Relaxed structures: Pm-3m AuZn(110) on F-43m ZnS(110)

3 cells of AuZn(110) on 2 of ZnS(110), with [1-11] along [001]; the film is strained by −1.2% and −1.2% in the plane and +1.6% along its normal. The learned potential PET-MAD placed the film on the substrate, for up to three pairs of terminations. DFT then relaxed up to 6 Å on each side of the interface, with the rest of the substrate held and the rest of the film rigid, and the same atoms of each slab alone.

The interface (18 Au, 20 S and 38 Zn atoms), relaxed in r2SCAN+rVV10:
76
Lattice="0 5.3705 0 -7.595 0 0 0 0 44.8" pbc="T T F"
S -3.799 4.121 6.934
S -0.002 4.121 6.934
Zn -5.699 3.067 7.5
Zn -1.902 3.067 7.5
Zn -7.593 5.366 8.875
Zn -3.796 5.366 8.875
S -5.695 1.343 8.976
S -1.898 1.343 8.976
S -7.594 4.047 10.833
S -3.796 4.047 10.833
Zn -5.695 2.696 10.883
Zn -1.898 2.696 10.883
Zn -3.798 0 12.753
Zn 0 0 12.753
S -5.696 1.343 12.753
S -1.899 1.343 12.753
Zn -5.696 2.685 14.652
Zn -1.899 2.685 14.652
S -3.798 4.028 14.652
S 0 4.028 14.652
Zn -3.798 0 16.551
Zn 0 0 16.551
S -5.696 1.343 16.551
S -1.899 1.343 16.551
Zn -5.696 2.685 18.449
Zn -1.899 2.685 18.449
S -3.798 4.028 18.449
S 0 4.028 18.449
Zn -3.772 0.026 20.339
S -5.701 1.319 20.307
S -1.878 1.358 20.359
Zn -0.009 5.349 20.376
Zn -5.696 2.735 22.124
S -3.777 4.016 22.211
Zn -1.879 2.695 22.271
S -7.584 4.052 22.321
S -5.583 1.342 23.953
S -1.886 1.307 24.13
Zn -3.753 5.188 24.19
Zn -7.501 0.03 24.287
Zn -5.645 2.578 25.875
Zn -2.886 1.228 26.361
Au -3.506 3.996 26.475
Zn -0.977 4.26 26.512
Au -6.161 4.971 26.587
Au -0.368 1.722 26.904
Au -4.643 1.811 28.23
Zn -2.184 2.71 28.631
Zn -4.644 4.525 28.836
Au -2.018 5.369 28.842
Zn -6.942 0.736 29.042
Au -7.164 3.455 29.046
Zn -3.427 0.863 30.927
Zn -5.757 2.373 30.975
Au -3.326 3.507 30.969
Au -0.88 1.755 31.056
Zn -0.852 4.452 31.114
Au -5.845 5.087 31.21
Zn -7.128 0.77 33.326
Au -4.596 1.665 33.326
Zn -2.065 2.56 33.326
Au -7.128 3.455 33.326
Zn -4.596 4.35 33.326
Au -2.065 5.245 33.326
Au -0.8 1.664 35.543
Au -3.332 3.454 35.543
Au -5.864 5.245 35.543
Zn -3.33 0.772 35.577
Zn -5.862 2.562 35.577
Zn -0.799 4.353 35.577
Au -4.597 1.664 37.798
Au -7.129 3.454 37.798
Au -2.066 5.244 37.798
Zn -7.128 0.77 37.898
Zn -2.065 2.56 37.898
Zn -4.596 4.35 37.898

The strained slab of Pm-3m AuZn(110) alone (18 Au and 18 Zn atoms), relaxed in r2SCAN+rVV10:
36
Lattice="0 5.3705 0 -7.595 0 0 0 0 25.6" pbc="T T F"
Zn -3.323 0.785 7.073
Zn -5.861 2.59 7.073
Zn -0.794 4.372 7.073
Au -0.794 1.687 7.165
Au -3.323 3.471 7.162
Au -5.86 5.275 7.162
Zn -7.121 0.795 9.366
Zn -2.057 2.585 9.365
Zn -4.59 4.375 9.357
Au -4.589 1.69 9.482
Au -7.121 3.48 9.489
Au -2.058 5.27 9.488
Zn -3.327 0.795 11.691
Au -0.794 1.688 11.662
Zn -5.856 2.578 11.691
Au -3.327 3.48 11.658
Zn -0.794 4.372 11.693
Au -5.856 5.264 11.658
Zn -7.124 0.79 13.92
Au -4.593 1.685 13.92
Zn -2.061 2.58 13.92
Au -7.124 3.475 13.92
Zn -4.593 4.37 13.92
Au -2.061 5.265 13.92
Au -0.796 1.684 16.137
Au -3.328 3.474 16.137
Au -5.86 5.264 16.137
Zn -3.327 0.792 16.171
Zn -5.858 2.582 16.171
Zn -0.795 4.372 16.171
Au -4.593 1.683 18.392
Au -7.125 3.474 18.392
Au -2.062 5.264 18.392
Zn -7.124 0.79 18.492
Zn -2.061 2.58 18.492
Zn -4.592 4.37 18.492
